Relaxed structures from a DFT study of Mo(PF2)(PF3)2 adsorbed on Mo(110)

They can include metastable forms and reference structures, such as a clean host or a free molecule. Learned potentials proposed many of the starting structures, and made any amorphous part.

A slab (F8Mo101P3), relaxed in rev-vdW-DF2 with the first 50 atoms held:
112
Lattice="13.6343 0 0 -4.5448 12.8545 0 0 0 25" pbc="T T F"
Mo 0 0 6
Mo 2.727 0 6
Mo 5.454 0 6
Mo 8.181 0 6
Mo 10.907 0 6
Mo -0.909 2.571 6
Mo 1.818 2.571 6
Mo 4.545 2.571 6
Mo 7.272 2.571 6
Mo 9.998 2.571 6
Mo -1.818 5.142 6
Mo 0.909 5.142 6
Mo 3.636 5.142 6
Mo 6.363 5.142 6
Mo 9.089 5.142 6
Mo -2.727 7.713 6
Mo 0 7.713 6
Mo 2.727 7.713 6
Mo 5.454 7.713 6
Mo 8.181 7.713 6
Mo -3.636 10.284 6
Mo -0.909 10.284 6
Mo 1.818 10.284 6
Mo 4.545 10.284 6
Mo 7.272 10.284 6
Mo 0.909 1.286 8.226
Mo 3.636 1.286 8.226
Mo 6.363 1.286 8.226
Mo 9.089 1.286 8.226
Mo 11.816 1.286 8.226
Mo 0 3.856 8.226
Mo 2.727 3.856 8.226
Mo 5.454 3.856 8.226
Mo 8.181 3.856 8.226
Mo 10.907 3.856 8.226
Mo -0.909 6.427 8.226
Mo 1.818 6.427 8.226
Mo 4.545 6.427 8.226
Mo 7.272 6.427 8.226
Mo 9.999 6.427 8.226
Mo -1.818 8.998 8.226
Mo 0.909 8.998 8.226
Mo 3.636 8.998 8.226
Mo 6.363 8.998 8.226
Mo 9.089 8.998 8.226
Mo -2.727 11.569 8.226
Mo 0 11.569 8.226
Mo 2.727 11.569 8.226
Mo 5.454 11.569 8.226
Mo 8.181 11.569 8.226
Mo 1.814 2.569 10.448
Mo 4.548 2.565 10.447
Mo 3.659 5.15 10.445
Mo 6.382 5.163 10.422
Mo -1.848 12.836 10.436
Mo 9.084 12.833 10.44
Mo 5.448 0.006 10.467
Mo 8.174 0.009 10.461
Mo 10.9 0.006 10.461
Mo 7.266 2.578 10.475
Mo 9.999 2.574 10.452
Mo 12.723 2.561 10.459
Mo -1.806 5.135 10.462
Mo 0.914 5.144 10.466
Mo 9.091 5.137 10.462
Mo -2.722 7.708 10.463
Mo 0.001 7.71 10.456
Mo 2.721 7.714 10.458
Mo 5.454 7.723 10.46
Mo 8.187 7.718 10.461
Mo -0.913 10.29 10.465
Mo 1.817 10.283 10.452
Mo 4.541 10.289 10.461
Mo 7.266 10.281 10.464
Mo 10 10.272 10.461
Mo 0.878 1.279 12.641
Mo 3.641 1.279 12.637
Mo 6.377 1.271 12.645
Mo 9.074 1.286 12.595
Mo 11.779 1.294 12.599
Mo 8.18 3.847 12.601
Mo 2.76 3.929 12.585
Mo 10.926 3.86 12.588
Mo -0.911 6.424 12.603
Mo 1.801 6.437 12.61
Mo 4.535 6.44 12.575
Mo 7.265 6.416 12.582
Mo 9.996 6.43 12.588
Mo -1.816 8.985 12.585
Mo 0.91 8.995 12.593
Mo 3.634 9.005 12.599
Mo 6.362 9.003 12.593
Mo 9.087 8.982 12.599
Mo -2.715 11.566 12.637
Mo 0.022 11.568 12.587
Mo 2.721 11.567 12.595
Mo 5.44 11.561 12.596
Mo 8.178 11.569 12.557
Mo 0.014 3.85 12.717
Mo 5.446 3.864 12.663
P 4.527 2.567 14.465
Mo 1.651 2.583 14.616
F -2.632 11.896 15.043
P 1.342 0.496 15.605
F 5.496 1.834 15.567
F 3.576 3.159 15.82
F 12.059 2.615 15.858
P -0.163 3.338 15.919
F -0.697 4.837 15.909
F 8.982 12.781 15.926
F 1.955 0.255 17.054
F 0.03 3.252 17.495

A slab (F8Mo101P3), relaxed in rev-vdW-DF2 with the first 50 atoms held:
112
Lattice="13.6343 0 0 -4.5448 12.8545 0 0 0 25" pbc="T T F"
Mo 0 0 6
Mo 2.727 0 6
Mo 5.454 0 6
Mo 8.181 0 6
Mo 10.907 0 6
Mo -0.909 2.571 6
Mo 1.818 2.571 6
Mo 4.545 2.571 6
Mo 7.272 2.571 6
Mo 9.998 2.571 6
Mo -1.818 5.142 6
Mo 0.909 5.142 6
Mo 3.636 5.142 6
Mo 6.363 5.142 6
Mo 9.089 5.142 6
Mo -2.727 7.713 6
Mo 0 7.713 6
Mo 2.727 7.713 6
Mo 5.454 7.713 6
Mo 8.181 7.713 6
Mo -3.636 10.284 6
Mo -0.909 10.284 6
Mo 1.818 10.284 6
Mo 4.545 10.284 6
Mo 7.272 10.284 6
Mo 0.909 1.286 8.226
Mo 3.636 1.286 8.226
Mo 6.363 1.286 8.226
Mo 9.089 1.286 8.226
Mo 11.816 1.286 8.226
Mo 0 3.856 8.226
Mo 2.727 3.856 8.226
Mo 5.454 3.856 8.226
Mo 8.181 3.856 8.226
Mo 10.907 3.856 8.226
Mo -0.909 6.427 8.226
Mo 1.818 6.427 8.226
Mo 4.545 6.427 8.226
Mo 7.272 6.427 8.226
Mo 9.999 6.427 8.226
Mo -1.818 8.998 8.226
Mo 0.909 8.998 8.226
Mo 3.636 8.998 8.226
Mo 6.363 8.998 8.226
Mo 9.089 8.998 8.226
Mo -2.727 11.569 8.226
Mo 0 11.569 8.226
Mo 2.727 11.569 8.226
Mo 5.454 11.569 8.226
Mo 8.181 11.569 8.226
Mo 10.894 0 10.443
Mo 4.562 2.578 10.443
Mo 0.92 5.163 10.423
Mo 9.057 12.825 10.422
Mo 2.715 0.003 10.469
Mo 5.446 0.01 10.472
Mo 8.181 0.004 10.459
Mo 1.841 2.584 10.466
Mo 7.282 2.566 10.464
Mo 10.002 2.575 10.473
Mo 12.721 2.563 10.452
Mo -1.815 5.143 10.463
Mo 3.64 5.137 10.466
Mo 6.364 5.142 10.456
Mo 9.095 5.138 10.459
Mo -2.721 7.71 10.458
Mo -0.003 7.717 10.459
Mo 2.733 7.719 10.46
Mo 5.455 7.707 10.465
Mo 8.181 7.715 10.457
Mo -3.629 10.276 10.456
Mo -0.908 10.288 10.457
Mo 1.816 10.287 10.463
Mo 4.544 10.283 10.461
Mo 7.268 10.271 10.46
Mo 0.844 1.176 12.62
Mo 6.381 1.279 12.604
Mo 9.092 1.304 12.645
Mo 11.815 1.292 12.646
Mo 2.713 3.848 12.609
Mo 5.463 3.849 12.583
Mo 0.01 3.918 12.602
Mo 8.189 3.866 12.582
Mo -0.931 6.447 12.64
Mo 1.827 6.436 12.56
Mo 4.55 6.421 12.595
Mo 7.269 6.434 12.603
Mo 9.987 6.422 12.575
Mo -1.812 9.005 12.592
Mo 0.918 9.006 12.599
Mo 3.641 8.998 12.6
Mo 6.356 8.972 12.602
Mo 9.095 8.991 12.589
Mo -2.703 11.537 12.606
Mo 0.01 11.563 12.605
Mo 2.724 11.559 12.599
Mo 5.454 11.565 12.564
Mo 8.162 11.563 12.572
Mo 3.683 1.282 12.707
Mo 10.931 3.858 12.659
P 2.173 0.984 14.536
Mo -0.508 2.585 14.63
F 9.777 1.345 15.094
F -1.034 6.076 15.107
P 11.001 2.373 15.52
F 1.522 2.086 15.741
F 10.027 3.628 15.71
P -0.402 4.675 15.694
F -2.328 12.668 15.652
F 1.029 5.285 16.017
F 10.954 1.892 17.041
F -1.036 4.908 17.134

A slab (F8Mo101P3), relaxed in rev-vdW-DF2 with the first 50 atoms held:
112
Lattice="13.6343 0 0 -4.5448 12.8545 0 0 0 25" pbc="T T F"
Mo 0 0 6
Mo 2.727 0 6
Mo 5.454 0 6
Mo 8.181 0 6
Mo 10.907 0 6
Mo -0.909 2.571 6
Mo 1.818 2.571 6
Mo 4.545 2.571 6
Mo 7.272 2.571 6
Mo 9.998 2.571 6
Mo -1.818 5.142 6
Mo 0.909 5.142 6
Mo 3.636 5.142 6
Mo 6.363 5.142 6
Mo 9.089 5.142 6
Mo -2.727 7.713 6
Mo 0 7.713 6
Mo 2.727 7.713 6
Mo 5.454 7.713 6
Mo 8.181 7.713 6
Mo -3.636 10.284 6
Mo -0.909 10.284 6
Mo 1.818 10.284 6
Mo 4.545 10.284 6
Mo 7.272 10.284 6
Mo 0.909 1.286 8.226
Mo 3.636 1.286 8.226
Mo 6.363 1.286 8.226
Mo 9.089 1.286 8.226
Mo 11.816 1.286 8.226
Mo 0 3.856 8.226
Mo 2.727 3.856 8.226
Mo 5.454 3.856 8.226
Mo 8.181 3.856 8.226
Mo 10.907 3.856 8.226
Mo -0.909 6.427 8.226
Mo 1.818 6.427 8.226
Mo 4.545 6.427 8.226
Mo 7.272 6.427 8.226
Mo 9.999 6.427 8.226
Mo -1.818 8.998 8.226
Mo 0.909 8.998 8.226
Mo 3.636 8.998 8.226
Mo 6.363 8.998 8.226
Mo 9.089 8.998 8.226
Mo -2.727 11.569 8.226
Mo 0 11.569 8.226
Mo 2.727 11.569 8.226
Mo 5.454 11.569 8.226
Mo 8.181 11.569 8.226
Mo 1.832 2.59 10.423
Mo 3.651 5.164 10.448
Mo 7.254 10.259 10.426
Mo 9.083 12.845 10.436
Mo 2.729 0.001 10.464
Mo 5.451 0 10.455
Mo 8.181 0.003 10.454
Mo -0.909 2.574 10.464
Mo 4.545 2.589 10.465
Mo 7.266 2.572 10.459
Mo 10.002 2.568 10.46
Mo -1.817 5.139 10.455
Mo 0.925 5.147 10.466
Mo 6.368 5.14 10.459
Mo 9.091 5.139 10.457
Mo -2.724 7.714 10.454
Mo 0.003 7.707 10.46
Mo 2.723 7.717 10.459
Mo 5.455 7.715 10.464
Mo 8.185 7.709 10.462
Mo -0.913 10.286 10.461
Mo 1.815 10.284 10.457
Mo 4.539 10.287 10.462
Mo 9.994 10.283 10.47
Mo 6.363 12.85 10.47
Mo 0.883 1.251 12.6
Mo 3.657 1.262 12.637
Mo 6.367 1.273 12.582
Mo 9.083 1.287 12.598
Mo 11.769 1.308 12.635
Mo 5.466 3.849 12.636
Mo -0.028 3.864 12.637
Mo 8.188 3.866 12.588
Mo 10.905 3.856 12.595
Mo -0.922 6.427 12.582
Mo 1.806 6.436 12.637
Mo 4.551 6.435 12.553
Mo 7.287 6.436 12.588
Mo 9.996 6.427 12.596
Mo -1.815 8.994 12.598
Mo 0.915 9.008 12.588
Mo 3.638 9.015 12.588
Mo 6.376 9.016 12.58
Mo 9.101 8.996 12.602
Mo -2.691 11.535 12.637
Mo 0.001 11.567 12.595
Mo 2.727 11.566 12.596
Mo 5.449 11.578 12.601
Mo 8.176 11.561 12.638
Mo 2.717 3.843 12.669
P -0.002 0.014 14.447
Mo 1.842 2.58 14.605
F 5.133 3.766 15.076
F 1.863 6.085 15.074
F 12.651 0.697 15.574
P 3.943 2.743 15.607
P 1.305 4.618 15.605
F -3.601 12.192 15.605
F 4.919 1.481 15.725
F -0.212 5.11 15.728
F 4.115 3.217 17.116
F 1.7 4.94 17.113

A slab (F8Mo101P3), relaxed in rev-vdW-DF2 with the first 50 atoms held:
112
Lattice="13.6343 0 0 -4.5448 12.8545 0 0 0 25" pbc="T T F"
Mo 0 0 6
Mo 2.727 0 6
Mo 5.454 0 6
Mo 8.181 0 6
Mo 10.907 0 6
Mo -0.909 2.571 6
Mo 1.818 2.571 6
Mo 4.545 2.571 6
Mo 7.272 2.571 6
Mo 9.998 2.571 6
Mo -1.818 5.142 6
Mo 0.909 5.142 6
Mo 3.636 5.142 6
Mo 6.363 5.142 6
Mo 9.089 5.142 6
Mo -2.727 7.713 6
Mo 0 7.713 6
Mo 2.727 7.713 6
Mo 5.454 7.713 6
Mo 8.181 7.713 6
Mo -3.636 10.284 6
Mo -0.909 10.284 6
Mo 1.818 10.284 6
Mo 4.545 10.284 6
Mo 7.272 10.284 6
Mo 0.909 1.286 8.226
Mo 3.636 1.286 8.226
Mo 6.363 1.286 8.226
Mo 9.089 1.286 8.226
Mo 11.816 1.286 8.226
Mo 0 3.856 8.226
Mo 2.727 3.856 8.226
Mo 5.454 3.856 8.226
Mo 8.181 3.856 8.226
Mo 10.907 3.856 8.226
Mo -0.909 6.427 8.226
Mo 1.818 6.427 8.226
Mo 4.545 6.427 8.226
Mo 7.272 6.427 8.226
Mo 9.999 6.427 8.226
Mo -1.818 8.998 8.226
Mo 0.909 8.998 8.226
Mo 3.636 8.998 8.226
Mo 6.363 8.998 8.226
Mo 9.089 8.998 8.226
Mo -2.727 11.569 8.226
Mo 0 11.569 8.226
Mo 2.727 11.569 8.226
Mo 5.454 11.569 8.226
Mo 8.181 11.569 8.226
Mo 1.822 2.546 10.442
Mo 2.727 7.735 10.413
Mo 4.569 10.297 10.445
Mo 8.176 0.005 10.459
Mo 10.913 0.01 10.467
Mo 4.54 2.574 10.464
Mo 7.267 2.571 10.457
Mo 9.994 2.575 10.463
Mo 12.722 2.571 10.468
Mo -1.819 5.146 10.461
Mo 0.917 5.11 10.46
Mo 6.36 5.14 10.451
Mo 9.089 5.145 10.454
Mo 3.633 5.151 10.465
Mo -2.727 7.714 10.456
Mo -0.005 7.711 10.457
Mo 5.452 7.726 10.467
Mo 8.172 7.716 10.461
Mo -3.634 10.28 10.46
Mo -0.906 10.277 10.457
Mo 1.826 10.291 10.459
Mo 7.277 10.282 10.459
Mo -1.813 12.849 10.456
Mo 9.088 12.847 10.462
Mo 0.908 12.853 10.451
Mo 0.924 1.272 12.585
Mo 3.645 1.27 12.613
Mo 6.365 1.294 12.595
Mo 9.09 1.299 12.595
Mo 11.812 1.294 12.593
Mo -0.008 3.85 12.579
Mo 5.463 3.853 12.604
Mo 8.18 3.857 12.6
Mo 10.891 3.858 12.596
Mo -0.945 6.447 12.595
Mo 1.768 6.435 12.591
Mo 4.543 6.414 12.594
Mo 7.275 6.41 12.581
Mo 9.986 6.426 12.597
Mo -1.82 9.003 12.602
Mo 6.366 8.981 12.646
Mo 9.094 9 12.585
Mo -2.733 11.567 12.591
Mo 0 11.558 12.594
Mo 2.715 11.593 12.595
Mo 5.457 11.572 12.563
Mo 8.186 11.572 12.595
Mo 2.767 3.789 12.697
Mo 0.908 9.03 12.693
Mo 3.62 9.02 12.657
P 2.049 5.106 14.559
Mo 2.604 7.863 14.635
F 6.045 8.854 15.03
F 0.819 4.709 15.543
P 4.459 8.942 15.533
F 2.986 5.623 15.855
F 4.541 10.495 15.87
F 1.384 10.825 15.901
F -0.317 9.149 15.989
P 1.271 9.242 15.989
F 4.838 8.425 16.994
F 1.448 9.136 17.566
